Relaxed point defects in Be2Sn2AsP3 (C2)

Each is one defect in a periodic cell, named by the atoms that it adds and removes. Nearby atoms may have rearranged, and its site needn't be the most stable one. Unless it was free, the lattice is the bulk crystal's, which may come from another functional.

One interstitial O atom (As6Be12OP18Sn12, charge -1, atomic moments summing to 0.6 μB), loosely relaxed in r2SCAN:
49
Lattice="-3.7051 8.1886 -4.8901 3.7051 8.1886 4.8901 4.8297 0 -9.7909" pbc="T T T"
Be 1.754 8.196 -12.791
P 2.49 9.584 -11.263
As 4.812 6.533 -9.791
As 4.774 11.996 -9.786
Sn 2.942 2.822 -9.186
Sn 2.977 8.271 -9.173
Sn 2.944 13.712 -9.147
O 1.181 4.121 -8.596
P 1.004 6.956 -8.39
Be 5.505 5.464 -7.891
Be -0.69 8.223 -7.904
Be 5.471 10.896 -7.924
Be 1.609 5.08 -7.391
P 3.722 4.384 -7.345
P 3.619 9.858 -7.335
P 3.636 15.291 -7.335
Be 1.727 10.881 -6.833
P 6.229 12.286 -6.453
P 6.187 6.839 -6.357
P 0.048 9.561 -6.363
Sn 4.265 2.798 -5.524
Sn 4.213 8.191 -5.526
Sn 4.293 13.626 -5.489
As 2.356 6.455 -4.978
As 2.305 11.983 -4.984
As 2.386 1.093 -4.916
Sn 0.597 8.228 -4.277
Sn 0.54 13.699 -4.288
Sn 0.531 2.763 -4.193
P 4.816 9.448 -3.457
P 4.729 4.108 -3.429
P -1.375 6.875 -3.391
Be 3.703 11.345 -3.276
Be 3.022 5.455 -3.024
P 1.182 9.886 -2.47
P 1.191 15.311 -2.46
P 1.214 4.388 -2.411
Be -0.638 5.455 -1.913
Be 5.484 8.122 -1.903
Be -0.655 10.938 -1.903
P 3.749 6.835 -1.481
P 3.644 12.309 -1.269
Sn 1.831 8.268 -0.665
Sn 1.847 2.77 -0.598
Sn 1.767 13.751 -0.565
As 0.003 1.07 -0.01
P 2.334 4.125 1.467
P 2.315 9.524 1.471
Be 3.057 8.157 3.011

One interstitial B atom (As6BBe12P18Sn12, charge +3), loosely relaxed in r2SCAN:
49
Lattice="-3.7051 8.1886 -4.8901 3.7051 8.1886 4.8901 4.8297 0 -9.7909" pbc="T T T"
Be 2.2 7.644 -12.935
B 0.964 8.893 -12.564
P 2.283 9.594 -11.345
As 4.787 6.591 -9.812
As 4.768 11.985 -9.79
As 4.755 1.163 -9.684
Sn 2.902 8.259 -9.167
Sn 2.959 13.772 -9.236
Sn 2.812 2.926 -9.121
P 1.005 6.898 -8.265
Be 5.427 5.513 -7.921
Be 5.424 10.93 -7.887
Be -0.687 8.233 -7.842
P 3.564 9.905 -7.375
P 3.587 4.482 -7.331
P 3.652 15.461 -7.348
Be 1.719 5.494 -6.754
Be 1.758 10.966 -6.77
P 6.159 6.893 -6.404
P 6.155 12.353 -6.393
P 0.066 9.608 -6.33
Sn 4.24 8.275 -5.57
Sn 4.09 2.947 -5.428
Sn 4.27 13.776 -5.448
As 2.451 6.544 -4.885
As 2.388 12.08 -4.902
As 2.365 1.12 -4.839
Sn 0.66 8.286 -4.287
Sn 0.543 13.794 -4.257
Sn 0.506 2.83 -4.224
P -1.042 6.558 -3.571
P 4.683 9.599 -3.469
P 4.771 4.213 -3.365
Be 3.031 5.505 -2.963
Be 2.996 10.943 -3.015
P 1.238 4.368 -2.383
P 1.133 9.904 -2.422
P 1.194 15.37 -2.4
Be -0.742 10.962 -1.955
Be -0.582 5.368 -1.824
Be 5.346 8.338 -1.846
P 3.747 6.912 -1.456
P 3.796 12.257 -1.497
Sn 1.835 13.599 -0.751
Sn 1.813 8.31 -0.595
Sn 1.9 2.825 -0.546
P 2.312 4.214 1.476
P 2.314 9.61 1.524
Be 3.022 8.173 3.033

One interstitial B atom (As6BBe12P18Sn12, charge +1), loosely relaxed in r2SCAN:
49
Lattice="-3.7051 8.1886 -4.8901 3.7051 8.1886 4.8901 4.8297 0 -9.7909" pbc="T T T"
Be 1.722 8.256 -12.862
P 2.551 4.265 -11.398
P 2.442 9.584 -11.264
As 4.642 1.248 -9.754
Sn 2.847 3.19 -9.164
Sn 3.034 8.29 -9.19
Sn 3.008 13.759 -9.195
P 1.114 6.902 -8.332
P 1.117 12.337 -8.298
Be 5.567 5.522 -7.906
Be -0.596 8.222 -7.872
Be 5.504 10.965 -7.928
P 3.67 9.9 -7.359
P 3.605 15.415 -7.406
P 3.767 4.535 -7.274
Be 1.909 5.546 -6.818
Be 1.843 10.909 -6.771
P 0.259 4.064 -6.533
P 6.236 6.925 -6.376
P 0.069 9.663 -6.353
Sn 4.254 8.254 -5.551
Sn 4.374 13.864 -5.611
Sn 4.278 2.824 -5.506
As 2.46 1.087 -4.876
As 2.414 6.562 -4.885
As 2.68 12.006 -4.854
Sn 0.612 2.774 -4.307
Sn 0.546 8.264 -4.327
Sn 0.649 13.679 -4.212
P -1.375 6.885 -3.533
B 4.353 11.338 -3.482
P 4.41 9.347 -3.278
Be 3.104 5.457 -3.006
Be 2.774 10.577 -2.784
P 1.23 4.452 -2.521
P 0.962 9.774 -2.362
P 1.245 15.382 -2.446
Be -0.583 5.551 -1.997
Be -0.759 10.938 -1.867
Be 5.493 8.17 -1.819
P 3.836 6.795 -1.43
Sn 1.879 13.691 -0.722
Sn 1.783 2.847 -0.633
Sn 1.88 8.197 -0.596
As 0.013 6.533 -0.021
As 0.012 12.016 -0.037
P 2.36 9.62 1.436
P 2.378 4.146 1.457
Be 3.075 8.277 3.022

One interstitial B atom (As6BBe12P18Sn12, charge -1), loosely relaxed in r2SCAN:
49
Lattice="-3.7051 8.1886 -4.8901 3.7051 8.1886 4.8901 4.8297 0 -9.7909" pbc="T T T"
Be 1.78 8.129 -12.745
P 2.459 9.588 -11.272
Sn 2.984 2.754 -9.311
Sn 3.037 8.415 -9.156
Sn 2.947 13.64 -9.122
B 1.846 5.734 -8.659
P 1.044 12.209 -8.337
P 3.339 4.857 -7.963
Be 5.447 5.588 -7.962
Be 5.534 10.817 -8.012
P 1.188 7.309 -7.874
Be -0.744 8.204 -7.843
P 3.703 9.939 -7.294
P 3.681 15.217 -7.264
Be 1.769 10.868 -6.8
Be 1.67 5.503 -6.614
P 6.298 12.169 -6.595
P 6.182 6.827 -6.334
P 0.033 9.588 -6.328
Sn 4.131 2.88 -5.7
Sn 4.382 13.416 -5.585
Sn 4.278 8.254 -5.504
As 2.442 1.022 -4.859
As 2.373 11.941 -4.909
As 2.473 6.502 -4.801
Sn 0.582 8.233 -4.273
Sn 0.555 13.68 -4.261
Sn 0.583 2.711 -4.249
P -1.338 6.828 -3.429
P 4.81 9.557 -3.401
Be 3.085 10.897 -3.017
Be 3.113 5.367 -2.946
P 1.223 9.884 -2.483
P 1.226 4.371 -2.443
P 1.196 15.264 -2.416
Be -0.614 5.419 -1.928
Be -0.677 10.897 -1.927
Be 5.538 8.116 -1.85
P 3.823 6.797 -1.478
P 3.77 12.268 -1.433
Sn 1.92 8.246 -0.707
Sn 1.833 2.802 -0.579
Sn 1.843 13.657 -0.594
As 0.009 6.641 -0.082
As 0.02 1.02 0.021
As -0.019 11.958 -0.04
P 2.37 9.475 1.432
P 2.266 4.156 1.496
Be 3.069 8.119 3.007

One interstitial B atom (As6BBe12P18Sn12, charge -3), loosely relaxed in r2SCAN:
49
Lattice="-3.7051 8.1886 -4.8901 3.7051 8.1886 4.8901 4.8297 0 -9.7909" pbc="T T T"
Be 1.717 8.273 -12.771
P 2.537 4.218 -11.349
P 2.393 9.695 -11.26
Sn 3.151 3.022 -9.214
Sn 2.944 8.326 -9.226
Sn 2.996 13.733 -9.188
P 1.035 6.911 -8.379
Be 5.629 5.574 -7.92
Be -0.706 8.219 -7.908
Be 5.46 10.924 -7.904
P 3.838 4.626 -7.399
P 3.596 9.892 -7.367
P 3.576 15.379 -7.351
Be 1.879 5.478 -7.001
Be 1.737 10.947 -6.874
P 6.279 6.927 -6.379
P 0.077 9.609 -6.381
Sn 4.183 8.125 -5.654
Sn 4.122 2.873 -5.574
Sn 4.272 13.726 -5.563
As 2.268 6.463 -4.964
As 2.36 12.034 -5.006
As 2.286 1.148 -4.844
Sn 0.342 3.017 -4.41
Sn 0.498 8.29 -4.25
Sn 0.575 13.741 -4.182
P 4.719 4.178 -3.48
P -1.443 6.964 -3.389
P 4.214 9.036 -3.375
P -1.33 12.329 -3.409
B 5.086 10.659 -3.207
Be 2.92 10.826 -3.202
Be 3.017 5.468 -2.998
P 1.212 4.45 -2.429
P 1.092 9.943 -2.416
P 1.224 15.336 -2.365
P 4.342 11.929 -2.103
Be -0.619 5.58 -1.939
Be 5.417 8.101 -1.791
Be -0.72 10.972 -1.818
P 3.735 6.806 -1.396
Sn 1.88 2.852 -0.648
Sn 1.846 8.316 -0.621
Sn 2.173 13.565 -0.588
As 0.029 1.161 -0.023
As -0.003 6.613 -0.007
As 0.018 12.052 0.018
P 2.31 9.576 1.502
Be 3.117 8.239 2.988

One interstitial B atom (As6BBe12P18Sn12, charge -2, atomic moments summing to 0.5 μB), loosely relaxed in r2SCAN:
49
Lattice="-3.7051 8.1886 -4.8901 3.7051 8.1886 4.8901 4.8297 0 -9.7909" pbc="T T T"
Be 1.698 8.299 -12.768
P 2.522 4.233 -11.36
P 2.41 9.683 -11.252
As 4.811 1.175 -9.807
Sn 3.092 3.043 -9.223
Sn 2.944 8.311 -9.217
Sn 2.995 13.755 -9.198
P 1.046 6.88 -8.362
Be 5.617 5.555 -7.926
Be -0.681 8.191 -7.892
Be 5.461 10.951 -7.93
P 3.822 4.602 -7.386
P 3.606 9.899 -7.378
P 3.574 15.387 -7.355
Be 1.87 5.46 -6.95
Be 1.742 10.955 -6.872
P 6.273 6.926 -6.402
P 0.065 9.621 -6.39
Sn 4.198 8.144 -5.661
Sn 4.174 2.871 -5.564
Sn 4.267 13.74 -5.571
As 2.278 6.489 -4.965
As 2.38 12.026 -4.995
As 2.368 1.105 -4.861
Sn 0.484 2.914 -4.407
Sn 0.49 8.298 -4.268
Sn 0.576 13.719 -4.178
P 4.723 4.193 -3.48
P -1.46 7.004 -3.376
P 4.214 9.019 -3.367
B 5.06 10.641 -3.15
Be 2.91 10.828 -3.175
Be 3.015 5.482 -3.015
P 1.182 4.46 -2.485
P 1.095 9.934 -2.432
P 1.227 15.32 -2.363
Be -0.64 5.595 -1.951
P 4.32 11.896 -1.983
Be 5.418 8.081 -1.79
Be -0.714 10.971 -1.837
P 3.732 6.794 -1.387
Sn 1.847 2.848 -0.667
Sn 1.847 8.311 -0.638
Sn 2.129 13.627 -0.552
As 0.003 6.607 -0.012
As 0.004 12.071 -0.003
P 2.362 4.129 1.461
P 2.341 9.631 1.452
Be 3.12 8.257 2.974

One interstitial B atom (As6BBe12P18Sn12, atomic moments summing to 0.5 μB), loosely relaxed in r2SCAN:
49
Lattice="-3.7051 8.1886 -4.8901 3.7051 8.1886 4.8901 4.8297 0 -9.7909" pbc="T T T"
Be 1.693 8.306 -12.801
P 2.571 4.295 -11.433
P 2.43 9.629 -11.235
As 4.672 1.225 -9.767
Sn 2.922 3.169 -9.239
Sn 3.025 8.297 -9.185
Sn 3.012 13.762 -9.193
P 1.097 6.902 -8.338
Be 5.584 5.519 -7.907
Be -0.625 8.214 -7.864
Be 5.5 10.972 -7.935
P 3.587 15.413 -7.38
P 3.771 4.539 -7.315
P 3.67 9.892 -7.348
Be 1.873 5.503 -6.866
Be 1.836 10.916 -6.793
P 6.237 6.919 -6.383
P 0.071 9.659 -6.362
Sn 4.221 8.197 -5.559
Sn 4.369 13.837 -5.604
Sn 4.252 2.849 -5.503
As 2.438 1.099 -4.864
As 2.343 6.52 -4.906
As 2.688 11.957 -4.877
Sn 0.591 2.832 -4.364
Sn 0.516 8.285 -4.302
Sn 0.683 13.664 -4.17
B 4.519 11.145 -3.528
P 4.8 4.172 -3.41
P -1.427 6.999 -3.424
P -1.318 12.325 -3.438
P 4.346 9.248 -3.281
Be 3.082 5.466 -2.993
Be 2.776 10.696 -2.829
P 1.212 4.465 -2.522
P 0.987 9.816 -2.37
P 1.247 15.353 -2.382
Be -0.586 5.608 -1.989
Be 5.465 8.147 -1.801
Be -0.75 10.951 -1.85
P 4.001 12.158 -1.779
P 3.823 6.778 -1.391
Sn 1.795 2.851 -0.648
Sn 1.888 8.231 -0.599
Sn 1.972 13.703 -0.587
As 0.025 6.554 -0.007
As 0.008 12.044 -0.026
P 2.373 9.643 1.435
Be 3.087 8.267 3.002

One interstitial B atom (As6BBe12P18Sn12, charge +2, atomic moments summing to 0.6 μB), loosely relaxed in r2SCAN:
49
Lattice="-3.7051 8.1886 -4.8901 3.7051 8.1886 4.8901 4.8297 0 -9.7909" pbc="T T T"
Be 2.143 7.589 -12.968
B 0.999 8.889 -12.545
P 2.44 4.179 -11.276
P 2.28 9.646 -11.296
As 4.783 6.593 -9.806
As 4.76 11.983 -9.794
As 4.74 1.178 -9.695
Sn 2.905 8.266 -9.172
Sn 2.969 13.781 -9.207
Sn 2.839 2.913 -9.131
P 1.006 6.899 -8.269
Be 5.421 5.502 -7.915
Be -0.686 8.227 -7.858
Be 5.423 10.936 -7.883
P 3.572 9.903 -7.369
P 3.588 4.48 -7.329
P 3.586 15.496 -7.32
Be 1.739 5.487 -6.767
Be 1.761 10.967 -6.771
P 6.165 6.885 -6.396
P 0.07 9.608 -6.338
Sn 4.248 8.272 -5.559
Sn 4.261 13.79 -5.47
Sn 4.141 2.95 -5.416
As 2.376 1.137 -4.851
As 2.45 6.544 -4.886
As 2.388 12.082 -4.898
Sn 0.655 8.281 -4.294
Sn 0.53 13.79 -4.267
Sn 0.517 2.823 -4.228
P -1.054 6.557 -3.577
P 4.688 9.606 -3.467
P 4.768 4.238 -3.34
Be 3.007 10.931 -3.02
Be 3.035 5.511 -2.949
P 1.24 4.372 -2.386
P 1.133 9.906 -2.436
P 1.189 15.363 -2.411
Be -0.738 10.938 -1.953
Be 5.365 8.308 -1.861
Be -0.583 5.363 -1.829
P 3.8 12.257 -1.502
P 3.728 6.932 -1.447
Sn 1.837 13.588 -0.761
Sn 1.89 2.81 -0.554
Sn 1.801 8.317 -0.588
P 2.311 4.2 1.474
P 2.313 9.62 1.529
Be 3.034 8.165 3.032

One interstitial Co atom (As6Be12CoP18Sn12, charge +3, atomic moments summing to 1.9 μB), loosely relaxed in r2SCAN:
49
Lattice="-3.7051 8.1886 -4.8901 3.7051 8.1886 4.8901 4.8297 0 -9.7909" pbc="T T T"
Be 1.796 8.147 -12.864
P 2.406 9.564 -11.307
As 4.79 1.075 -9.834
Sn 2.99 2.933 -9.301
Sn 2.962 13.657 -9.287
Sn 2.952 8.249 -9.209
P 1.045 6.847 -8.333
Be 5.472 5.483 -7.973
Be 5.455 10.905 -7.97
Be -0.643 8.178 -7.923
Co 3.47 0.989 -7.447
P 3.613 4.46 -7.389
P 3.611 9.85 -7.386
P 3.598 15.167 -7.384
Be 1.765 5.488 -6.805
Be 1.765 10.909 -6.814
P 6.162 12.34 -6.49
P 0.075 4.128 -6.391
P 6.176 6.833 -6.438
P 0.053 9.565 -6.398
Sn 4.279 8.252 -5.564
Sn 4.254 2.875 -5.519
Sn 4.258 13.673 -5.482
As 2.421 1.069 -4.946
As 2.42 6.535 -4.917
As 2.413 11.946 -4.912
Sn 0.542 2.787 -4.328
Sn 0.567 8.254 -4.318
Sn 0.563 13.682 -4.286
P -1.367 6.826 -3.49
P 4.867 9.558 -3.467
P 4.751 4.124 -3.429
Be 3.043 5.452 -3.047
Be 3.094 10.925 -3
P 1.185 4.374 -2.494
P 1.212 9.848 -2.493
P 1.195 15.32 -2.489
Be -0.648 5.481 -1.953
Be -0.669 10.913 -1.974
Be 5.379 8.087 -1.875
P 3.728 6.788 -1.483
Sn 1.853 2.795 -0.656
Sn 1.824 8.251 -0.66
Sn 1.823 13.698 -0.68
As -0.029 6.531 -0.063
As -0.011 11.949 -0.072
P 2.321 4.11 1.422
P 2.335 9.564 1.417
Be 3.022 8.183 2.946

One interstitial Co atom (As6Be12CoP18Sn12, charge +1, atomic moments summing to 1.8 μB), loosely relaxed in r2SCAN:
49
Lattice="-3.7051 8.1886 -4.8901 3.7051 8.1886 4.8901 4.8297 0 -9.7909" pbc="T T T"
Be 1.763 8.168 -12.768
P 2.48 9.576 -11.264
Sn 3.145 2.781 -9.36
Sn 2.981 8.242 -9.189
Sn 2.97 13.708 -9.16
P 1.045 6.854 -8.347
Be 5.494 5.463 -7.952
Be -0.654 8.195 -7.923
Be 5.464 10.904 -7.942
Co 1.56 3.304 -7.535
P 3.638 4.395 -7.358
P 3.62 9.87 -7.39
P 3.629 15.314 -7.34
Be 1.779 5.519 -6.789
Be 1.788 10.899 -6.809
P 6.208 12.33 -6.458
P 6.193 6.822 -6.381
P 0.094 9.568 -6.384
Sn 4.258 8.242 -5.596
Sn 4.282 2.796 -5.507
Sn 4.277 13.684 -5.532
As 2.394 1.111 -4.931
As 2.426 6.529 -4.896
As 2.429 11.972 -4.905
Sn 0.58 8.245 -4.292
Sn 0.577 13.681 -4.283
Sn 0.538 2.764 -4.195
P 4.762 4.12 -3.42
P -1.351 6.872 -3.425
P 4.704 9.478 -3.437
Be 3.061 5.436 -3.005
Be 2.976 10.853 -2.999
P 1.205 15.338 -2.502
P 1.22 4.405 -2.435
P 1.168 9.838 -2.437
Be -0.618 5.463 -1.928
Be 5.478 8.128 -1.9
Be -0.655 10.905 -1.903
P 3.771 6.82 -1.468
P 3.664 12.286 -1.364
Sn 1.888 2.779 -0.64
Sn 1.855 8.227 -0.632
Sn 1.765 13.792 -0.619
As 0.073 1.003 -0.039
As -0.006 6.534 -0.025
As -0.013 12.005 -0.025
P 2.349 4.105 1.456
P 2.312 9.547 1.468
Be 3.06 8.147 2.959

One interstitial Co atom (As6Be12CoP18Sn12, charge -3), relaxed in r2SCAN:
49
Lattice="-3.7051 8.1886 -4.8901 3.7051 8.1886 4.8901 4.8297 0 -9.7909" pbc="T T T"
Be 1.752 8.208 -12.789
P 2.483 9.627 -11.307
As 4.78 11.993 -9.8
Sn 3.03 2.809 -9.164
Sn 2.885 8.208 -9.213
Sn 2.944 13.738 -9.212
P 0.928 6.755 -8.299
Be 5.524 5.451 -7.938
Be -0.708 8.288 -7.859
Be 5.441 10.896 -7.935
P 3.672 4.477 -7.361
P 3.618 9.856 -7.436
P 3.623 15.315 -7.365
Be 1.803 10.877 -6.932
Be 1.82 5.451 -6.833
P 6.162 6.879 -6.435
P 0.125 9.621 -6.421
P 6.249 12.254 -6.438
Sn 4.241 2.811 -5.568
Sn 4.237 8.267 -5.569
Sn 4.306 13.638 -5.564
As 2.454 11.854 -5.089
As 2.378 1.106 -4.93
As 2.396 6.527 -4.911
Sn 0.469 2.902 -4.442
Sn 0.543 8.253 -4.31
Sn 0.821 13.722 -4.176
P 4.739 4.13 -3.471
P 4.787 9.56 -3.455
P -1.282 12.374 -3.443
P -1.352 6.894 -3.294
Be 3.071 10.859 -3.136
Be 3.05 5.462 -2.989
Co 2.71 14.258 -2.63
P 1.221 4.404 -2.501
P 1.222 9.865 -2.482
P 1.148 15.675 -2.197
Be -0.596 5.42 -1.895
Be 5.482 8.158 -1.923
Be -0.624 10.939 -1.941
P 3.726 12.43 -1.799
P 3.802 6.814 -1.441
Sn 1.911 2.836 -0.656
Sn 1.858 8.222 -0.65
Sn 1.73 13.826 -0.474
As 0.041 1.079 -0.052
As -0.007 6.513 -0.018
P 2.287 9.628 1.419
Be 2.936 8.272 2.96

One interstitial Co atom (As6Be12CoP18Sn12, atomic moments summing to 1.1 μB), loosely relaxed in r2SCAN:
49
Lattice="-3.7051 8.1886 -4.8901 3.7051 8.1886 4.8901 4.8297 0 -9.7909" pbc="T T T"
Be 1.757 8.203 -12.791
P 2.502 4.122 -11.269
P 2.477 9.617 -11.277
As 4.826 6.55 -9.794
Sn 2.977 2.793 -9.182
Sn 2.971 8.276 -9.194
Sn 2.968 13.722 -9.178
P 1.034 6.852 -8.319
Be 5.474 5.453 -7.912
Be -0.685 8.212 -7.872
Be 5.453 10.929 -7.904
P 3.629 4.416 -7.369
P 3.611 9.876 -7.359
P 3.62 15.338 -7.359
Be 1.772 5.44 -6.808
Be 1.758 10.898 -6.838
P 6.177 6.848 -6.385
P 0.072 9.587 -6.364
Sn 4.279 13.715 -5.552
Sn 4.247 2.813 -5.53
Sn 4.253 8.244 -5.543
As 2.408 1.088 -4.902
As 2.399 6.533 -4.91
As 2.437 11.972 -4.931
Sn 0.55 2.792 -4.257
Sn 0.571 8.262 -4.275
Sn 0.58 13.724 -4.288
P 4.766 9.565 -3.455
P 4.75 4.136 -3.443
P -1.347 6.888 -3.376
Be 3.049 5.459 -3.008
Be 3.072 10.88 -3.032
Co 2.859 13.841 -2.85
P 1.216 9.879 -2.459
P 1.21 4.424 -2.449
P 1.192 15.402 -2.42
Be -0.629 5.457 -1.884
Be 5.483 8.184 -1.912
Be -0.628 10.926 -1.906
P 3.782 6.859 -1.482
P 3.825 12.243 -1.518
Sn 1.856 2.805 -0.631
Sn 1.854 8.259 -0.636
Sn 1.847 13.749 -0.542
As 0.001 1.086 -0.017
As -0.004 12.017 -0.007
P 2.36 4.134 1.459
P 2.314 9.593 1.455
Be 3.016 8.192 2.981

One interstitial Co atom (As6Be12CoP18Sn12, charge +2, atomic moments summing to 2.5 μB), loosely relaxed in r2SCAN:
49
Lattice="-3.7051 8.1886 -4.8901 3.7051 8.1886 4.8901 4.8297 0 -9.7909" pbc="T T T"
Be 1.793 8.147 -12.859
P 2.414 9.568 -11.302
Sn 2.985 2.914 -9.301
Sn 2.961 13.663 -9.282
Sn 2.957 8.243 -9.203
P 1.045 6.849 -8.337
Be 5.468 5.47 -7.961
Be 5.448 10.893 -7.963
Be -0.648 8.166 -7.926
Co 3.476 1.013 -7.414
P 3.612 4.451 -7.391
P 3.613 9.857 -7.386
P 3.598 15.179 -7.381
Be 1.765 5.471 -6.814
Be 1.772 10.893 -6.821
P 6.163 12.342 -6.486
P 0.073 4.129 -6.398
P 6.181 6.847 -6.435
P 0.057 9.567 -6.401
Sn 4.274 8.245 -5.567
Sn 4.26 2.88 -5.51
Sn 4.258 13.669 -5.489
As 2.418 1.075 -4.943
As 2.418 6.54 -4.924
As 2.408 11.956 -4.92
Sn 0.538 2.791 -4.328
Sn 0.565 8.249 -4.315
Sn 0.564 13.681 -4.29
P -1.366 6.828 -3.489
P 4.843 9.569 -3.466
P 4.752 4.137 -3.422
Be 3.027 5.446 -3.045
Be 3.088 10.906 -3.005
P 1.19 4.38 -2.495
P 1.205 9.854 -2.495
P 1.196 15.322 -2.495
Be -0.643 5.464 -1.952
Be -0.664 10.908 -1.973
Be 5.382 8.087 -1.883
P 3.726 6.8 -1.489
Sn 1.859 2.797 -0.659
Sn 1.819 8.249 -0.664
Sn 1.825 13.694 -0.685
As -0.027 6.534 -0.058
As -0.012 11.962 -0.067
As -0.03 1.082 -0.049
P 2.32 4.117 1.424
P 2.336 9.568 1.416
Be 3.045 8.167 2.938

One interstitial Co atom (As6Be12CoP18Sn12, charge +4, atomic moments summing to 1.2 μB), loosely relaxed in r2SCAN:
49
Lattice="-3.7051 8.1886 -4.8901 3.7051 8.1886 4.8901 4.8297 0 -9.7909" pbc="T T T"
Be 1.805 8.142 -12.826
P 2.421 9.567 -11.292
As 4.755 1.076 -9.822
Sn 2.994 2.946 -9.299
Sn 2.962 13.666 -9.29
Sn 2.971 8.237 -9.203
P 1.055 6.839 -8.329
Be 5.481 5.475 -7.971
Be 5.454 10.912 -7.968
Be -0.628 8.156 -7.921
Co 3.456 0.987 -7.43
P 3.614 4.461 -7.389
P 3.614 9.848 -7.387
P 3.62 15.171 -7.388
Be 1.764 5.486 -6.805
Be 1.763 10.907 -6.814
P 6.15 12.351 -6.494
P 0.073 4.126 -6.398
P 6.175 6.827 -6.443
P 0.042 9.567 -6.403
Sn 4.272 8.241 -5.569
Sn 4.262 2.892 -5.52
Sn 4.245 13.679 -5.474
As 2.453 1.066 -4.966
As 2.417 6.526 -4.916
As 2.403 11.941 -4.914
Sn 0.554 2.785 -4.344
Sn 0.574 8.25 -4.322
Sn 0.575 13.689 -4.276
P -1.366 6.827 -3.494
P 4.856 9.566 -3.483
P 4.76 4.134 -3.421
Be 3.039 5.458 -3.047
Be 3.07 10.941 -3
P 1.187 4.373 -2.497
P 1.211 9.844 -2.491
P 1.199 15.331 -2.489
Be -0.672 10.924 -1.972
Be -0.654 5.479 -1.949
Be 5.341 8.092 -1.913
P 3.729 6.787 -1.477
Sn 1.813 8.244 -0.656
Sn 1.827 13.705 -0.69
Sn 1.835 2.793 -0.645
As -0.023 6.513 -0.063
As 0.001 11.948 -0.073
P 2.331 4.112 1.422
P 2.343 9.567 1.415
Be 3.016 8.167 2.94

One interstitial Co atom (As16Be32CoP48Sn32, charge -1), loosely relaxed in r2SCAN:
129
Lattice="4.8297 10.9181 -9.7909 -4.8297 10.9181 9.7909 14.6548 0 -4.9062" pbc="T T T"
Be 16.437 10.929 -11.678
P 14.737 9.598 -11.255
Sn 12.808 11.007 -10.421
As 10.966 9.294 -9.795
As 17.051 12.035 -9.783
Sn 15.227 8.266 -9.165
Sn 9.109 10.995 -9.161
Sn 15.185 13.778 -9.218
P 13.294 6.869 -8.33
P 7.182 9.595 -8.315
P 13.289 12.337 -8.33
Be 11.587 8.207 -7.893
Be 5.472 10.924 -7.877
Be 11.58 13.655 -7.879
P 15.851 15.348 -7.355
P 9.741 7.154 -7.345
P 3.618 9.878 -7.334
P 15.851 9.886 -7.348
P 9.734 12.613 -7.338
Be 14.02 5.464 -6.786
Be 7.898 8.188 -6.772
Be 14.012 10.934 -6.794
Be 7.89 13.654 -6.784
Be 14.018 16.39 -6.774
P 12.344 4.116 -6.376
P 6.21 6.848 -6.355
P 12.318 9.607 -6.374
P 12.322 15.053 -6.356
P 6.206 12.314 -6.345
Sn 10.41 5.526 -5.543
Sn 4.289 8.259 -5.517
Sn 10.38 10.985 -5.525
Sn 4.269 13.706 -5.513
Sn 10.392 16.454 -5.527
As 8.579 3.811 -4.913
As 2.43 6.562 -4.885
As 14.632 6.566 -4.885
As 8.564 9.262 -4.872
As 8.546 14.747 -4.89
Sn 12.82 2.802 -4.276
Sn 12.746 8.258 -4.273
Sn 6.704 10.967 -4.265
Sn 12.817 13.721 -4.269
Sn 6.687 16.451 -4.271
Sn 12.811 19.187 -4.278
Sn 6.71 5.571 -4.229
P 10.895 1.399 -3.44
P 4.774 4.151 -3.425
P 10.854 6.79 -3.405
P 4.732 9.619 -3.435
P 10.883 12.324 -3.438
P 4.761 15.049 -3.428
P 10.879 17.788 -3.435
Be 9.195 2.736 -3.016
Be 3.054 5.465 -2.989
Be 3.034 10.949 -2.993
Be 9.172 13.651 -2.992
Be 3.053 16.383 -2.983
Be 9.173 19.121 -2.991
Co 8.845 5.786 -2.874
Be 9.166 8.183 -2.949
P 7.336 1.708 -2.453
P 13.438 9.876 -2.462
P 1.207 4.421 -2.441
P 7.287 7.298 -2.398
P 7.325 12.596 -2.447
P 7.323 18.068 -2.449
Be 5.49 2.746 -1.886
Be 11.65 5.439 -1.883
Be 5.422 8.218 -1.885
Be 11.607 10.927 -1.889
Be 5.483 13.647 -1.887
Be 11.6 16.385 -1.89
Be 5.481 19.117 -1.892
P 9.938 4.157 -1.567
P 3.797 1.407 -1.461
P 3.762 6.864 -1.455
P 9.931 9.585 -1.461
P 3.776 12.33 -1.459
P 9.904 15.05 -1.466
P 3.791 17.78 -1.461
Sn 1.865 2.802 -0.623
Sn 7.931 5.576 -0.585
Sn 1.828 8.262 -0.62
Sn 7.98 10.966 -0.636
Sn 1.843 13.727 -0.635
Sn 7.975 16.452 -0.627
Sn 1.864 19.179 -0.614
As 0.02 1.093 0.012
As 6.133 3.822 0.02
As 6.116 9.289 0.007
As 0.011 12.016 0.009
As 6.133 14.742 0.006
As 0.014 17.479 0.021
Sn 4.282 5.53 0.626
Sn 10.403 8.25 0.625
Sn 4.276 11 0.631
Sn 10.398 13.72 0.626
Sn 4.279 16.452 0.632
P 8.464 12.315 1.45
P 2.344 4.143 1.465
P 8.469 6.879 1.496
P 2.34 9.601 1.46
P 2.341 15.058 1.457
Be 0.645 5.472 1.903
Be 6.757 8.203 1.907
Be 0.632 10.925 1.908
Be 6.762 13.648 1.902
Be 0.638 16.389 1.913
P 4.905 7.153 2.446
P -1.177 4.406 2.45
P 4.9 12.619 2.451
P -1.211 15.34 2.458
Be 3.065 8.204 3.007
Be 9.196 10.924 2.999
Be 3.053 13.655 2.995
P 1.373 6.869 3.433
P 7.493 9.6 3.422
P 1.363 12.325 3.432
Sn -0.562 8.265 4.265
Sn 5.565 10.998 4.262
Sn -0.557 13.73 4.286
As -2.392 6.549 4.91
As 3.717 9.294 4.901
As -2.402 12.017 4.906
Sn 1.865 11.004 5.525
P -0.066 9.6 6.354
Be -1.773 10.929 6.805
P -3.617 9.872 7.35
